Relaxed surfaces of Mg2Pd2H (Cmce)

Miller indices refer to the conventional cell with roughly a = 6.3 Å, b = 9.2 Å, c = 4.6 Å. A slab's termination, or an adsorbate's site, needn't be the most stable one. Unless it was free, the lattice is the bulk crystal's, which may come from another functional.

A (010) slab (6 H, 12 Mg and 12 Pd atoms), relaxed in PBEsol:
30
Lattice="4.5628 0 0 0 6.2611 0 0 0 28.1766" pbc="T T F"
H 4.362 0 7.218
Mg 0.986 1.529 8.228
Mg 0.986 4.732 8.228
Pd 3.283 0 8.507
Pd 3.27 3.131 8.562
Pd 1.193 3.131 10.432
Pd 1.187 0 10.525
Mg 3.475 1.564 10.695
Mg 3.475 4.698 10.695
H 2.36 0 11.826
H 0.092 3.131 11.765
Mg 1.24 1.573 12.878
Mg 1.24 4.688 12.878
Pd 3.585 0 13.055
Pd 3.489 3.131 13.075
Pd 1.303 0 15.121
Pd 1.208 3.131 15.101
Mg 3.522 1.573 15.299
Mg 3.522 4.688 15.299
H 0.079 0 16.35
H 2.373 3.131 16.412
Mg 1.193 1.564 17.481
Mg 1.193 4.698 17.481
Pd 3.468 0 17.652
Pd 3.474 3.131 17.745
Pd 0.988 3.131 19.615
Pd 1.001 0 19.67
Mg 3.267 1.529 19.949
Mg 3.267 4.732 19.949
H 2.081 0 20.958

A (010) slab (6 H, 12 Mg and 12 Pd atoms), relaxed in PBEsol with the first 10 atoms held:
30
Lattice="4.5628 0 0 0 6.2611 0 0 0 27.076" pbc="T T F"
H 2.281 0 11.779
H 0 3.131 11.779
Mg 1.141 1.565 12.88
Mg 1.141 4.696 12.88
Pd 3.466 0 13.062
Pd 3.378 3.131 13.062
Pd 1.185 0 15.115
Pd 1.097 3.131 15.115
Mg 3.422 1.565 15.297
Mg 3.422 4.696 15.297
H 0.041 0 7.231
H 2.241 3.131 7.231
Mg 1.141 1.565 8.157
Mg 1.141 4.696 8.157
Pd 3.464 0 8.49
Pd 3.38 3.131 8.49
Pd 1.18 0 10.437
Pd 1.102 3.131 10.437
Mg 3.422 1.565 10.671
Mg 3.422 4.696 10.671
H 4.547 0 16.4
H 2.297 3.131 16.4
Mg 1.141 1.565 17.469
Mg 1.141 4.696 17.469
Pd 3.366 0 17.683
Pd 3.478 3.131 17.683
Pd 1.16 0 19.606
Pd 1.121 3.131 19.606
Mg 3.422 1.565 19.935
Mg 3.422 4.696 19.935

A (221) slab (20 H, 40 Mg and 40 Pd atoms), relaxed in PBEsol:
100
Lattice="10.6963 0 0 -2.1566 10.9493 0 0 0 25.5867" pbc="T T F"
H 9.648 1.762 7.229
H 5.661 4.698 7.502
H 4.66 10.233 7.52
Mg 10.638 0.061 8.2
Mg 7.806 1.405 8.209
Mg 4.871 2.682 8.229
Mg 1.887 4.066 8.193
Mg 9.556 5.528 8.23
Mg 6.668 6.884 8.208
Mg 3.754 8.165 8.247
Mg 0.781 9.52 8.185
Pd 2.472 1.213 8.406
Pd 10.134 2.818 8.444
Pd 7.111 4.179 8.434
Pd 1.337 6.702 8.369
Pd 6.065 9.593 8.435
Pd 4.365 5.44 8.486
Pd 8.982 8.283 8.48
Pd 3.317 10.909 8.482
H 3.012 2.609 9.238
H 1.853 8.041 9.295
Pd 0.452 4.726 10.44
H -0.01 0.059 10.529
Pd 6.33 1.976 10.463
Mg 0.976 2.058 10.499
Mg 8.652 3.513 10.547
Mg 2.797 6.207 10.547
Pd 8.04 6.291 10.545
Pd 5.221 7.443 10.487
Mg -0.123 7.543 10.487
Pd -0.597 10.248 10.458
Mg 3.905 0.736 10.56
Pd 9.115 0.801 10.609
Mg 5.772 4.783 10.618
H 9.604 5.526 10.582
Mg 7.579 8.998 10.563
Mg 4.704 10.248 10.609
Pd 3.367 3.524 10.656
Pd 2.283 9.004 10.651
H 6.776 3.099 11.707
H 5.704 8.562 11.721
Mg 0.047 0.07 12.741
Pd -0.532 2.742 12.662
Mg -1.054 5.552 12.749
Pd -1.608 8.222 12.662
H 3.893 0.767 12.793
Mg 7.739 1.464 12.846
Pd 2.354 1.562 12.79
Mg 4.873 2.773 12.813
Mg 1.835 4.24 12.775
Pd 4.358 5.464 12.819
H 2.814 6.241 12.793
Mg 6.683 6.931 12.838
Pd 1.271 7.018 12.768
Mg 3.794 8.243 12.812
Mg 0.756 9.71 12.774
Pd 3.275 10.92 12.796
Pd 7.237 4.26 12.925
Pd 6.161 9.741 12.925
H -0.075 3.921 13.866
H -1.147 9.383 13.879
Pd 3.346 3.479 14.936
Pd 2.262 8.959 14.931
Pd 9.367 0.732 14.978
Mg 3.88 0.797 15.027
Mg 0.924 2.234 14.978
Mg 8.746 3.485 15.024
Pd 8.285 6.192 15.042
Mg 2.832 6.276 15.039
H 6.721 6.956 15.005
Mg -0.143 7.7 14.969
Mg 7.674 8.969 15.04
H 7.796 1.474 15.058
Pd 6.226 2.235 15.128
Mg 5.752 4.94 15.1
Pd 0.407 5.04 15.1
Pd 5.177 7.757 15.147
Mg 4.653 10.425 15.088
Pd -0.701 10.507 15.124
H 3.776 4.441 16.292
H 2.617 9.874 16.349
Pd 2.312 1.574 17.105
Pd 7.343 4.199 17.107
Pd 1.264 7.043 17.101
Pd 6.191 9.665 17.143
Pd 5.314 0.32 17.181
Pd -0.436 2.89 17.151
Pd 4.292 5.78 17.218
Pd -1.482 8.304 17.153
Mg 1.875 4.318 17.34
Mg -0.021 0.129 17.378
Mg 7.843 1.472 17.387
Mg 4.848 2.962 17.401
Mg -1.039 5.599 17.378
Mg 6.769 6.955 17.357
Mg 3.742 8.416 17.393
Mg 0.758 9.801 17.357
H 0.969 2.249 18.066
H -0.032 7.785 18.085
H 6.677 10.721 18.358

A (110) slab (6 H, 12 Mg and 12 Pd atoms), relaxed in PBEsol:
30
Lattice="4.5628 0 0 0 5.5798 0 0 0 28.7165" pbc="T T F"
H 4.252 0.109 7.083
Mg 1.198 1.747 7.306
Pd 1.04 4.611 7.521
Pd 3.482 0.857 8.516
Mg 3.394 3.678 8.483
Pd 1.113 2.723 9.747
Mg 1.19 0.014 9.887
H 2.317 3.731 10.505
Mg 3.45 1.954 11.102
Pd 3.504 4.802 11.204
Pd 1.21 0.989 12.365
Mg 1.182 3.815 12.399
H 0.013 2.048 13.052
Mg 3.453 0.266 13.727
Pd 3.42 3.115 13.794
Pd 1.138 4.842 14.923
Mg 1.172 2.111 14.99
H 2.295 0.33 15.664
Mg 3.464 4.142 16.318
Pd 3.492 1.389 16.352
Pd 1.223 3.156 17.513
Mg 1.169 0.424 17.615
H 0.036 4.226 18.212
Mg 3.471 2.363 18.83
Pd 3.395 5.234 18.969
Pd 1.201 1.521 20.2
Mg 1.112 4.279 20.234
Pd 3.321 3.347 21.195
Mg 3.48 0.631 21.411
H 1.97 2.269 21.634

A (001) slab (12 H, 24 Mg and 24 Pd atoms), relaxed in PBEsol:
60
Lattice="5.5798 0 0 -1.4457 10.3656 0 0 0 28.0084" pbc="T T F"
H 3.516 2.381 7.195
Mg -0.222 1.824 8.182
Mg 3.673 4.321 8.178
Mg 1.905 6.956 8.202
Mg 0.139 9.521 8.201
Pd 2.582 1.774 8.45
Pd 2.869 9.47 8.441
Pd 0.794 4.367 8.478
Pd -0.87 6.936 8.479
H 5.48 0.001 9.295
H 2.079 5.114 9.327
Pd 0.927 0.655 10.522
Pd 4.777 3.238 10.526
Pd 1.244 8.408 10.481
Mg 3.669 0.606 10.621
Mg 1.932 3.195 10.638
Mg 0.18 5.792 10.64
Pd 3.016 5.801 10.592
Mg 3.989 8.375 10.614
H 0.24 7.739 11.725
H 3.761 2.539 11.751
Mg -0.004 1.88 12.833
Mg 3.82 4.47 12.845
Mg 2.057 7.072 12.821
Pd 3.046 9.631 12.841
Mg 0.299 9.668 12.81
Pd 0.973 4.433 12.863
Pd -0.809 7.02 12.92
Pd 2.713 1.836 12.96
H 0 0 14.004
H 2.067 5.183 14.004
Pd 1.421 8.529 15.048
Pd 4.944 3.346 15.088
Pd 3.162 5.932 15.146
Pd 1.089 0.734 15.167
Mg 3.836 0.697 15.198
Mg 2.077 3.294 15.188
Mg 0.315 5.896 15.163
Mg 4.138 8.486 15.175
H 3.895 2.627 16.284
H 0.373 7.827 16.257
Mg 0.145 1.991 17.394
Pd 1.118 4.565 17.416
Mg 3.954 4.574 17.369
Mg 2.202 7.171 17.371
Mg 0.465 9.76 17.387
Pd 2.89 1.957 17.528
Pd -0.642 7.128 17.482
Pd 3.207 9.711 17.487
H 2.055 5.252 18.681
H -1.346 10.364 18.714
Pd 5.004 3.429 19.529
Pd 3.34 5.999 19.531
Pd 1.265 0.896 19.567
Pd 1.552 8.592 19.559
Mg 3.996 0.844 19.808
Mg 2.229 3.409 19.806
Mg 0.461 6.044 19.83
Mg 4.356 8.541 19.826
H 0.619 7.984 20.813
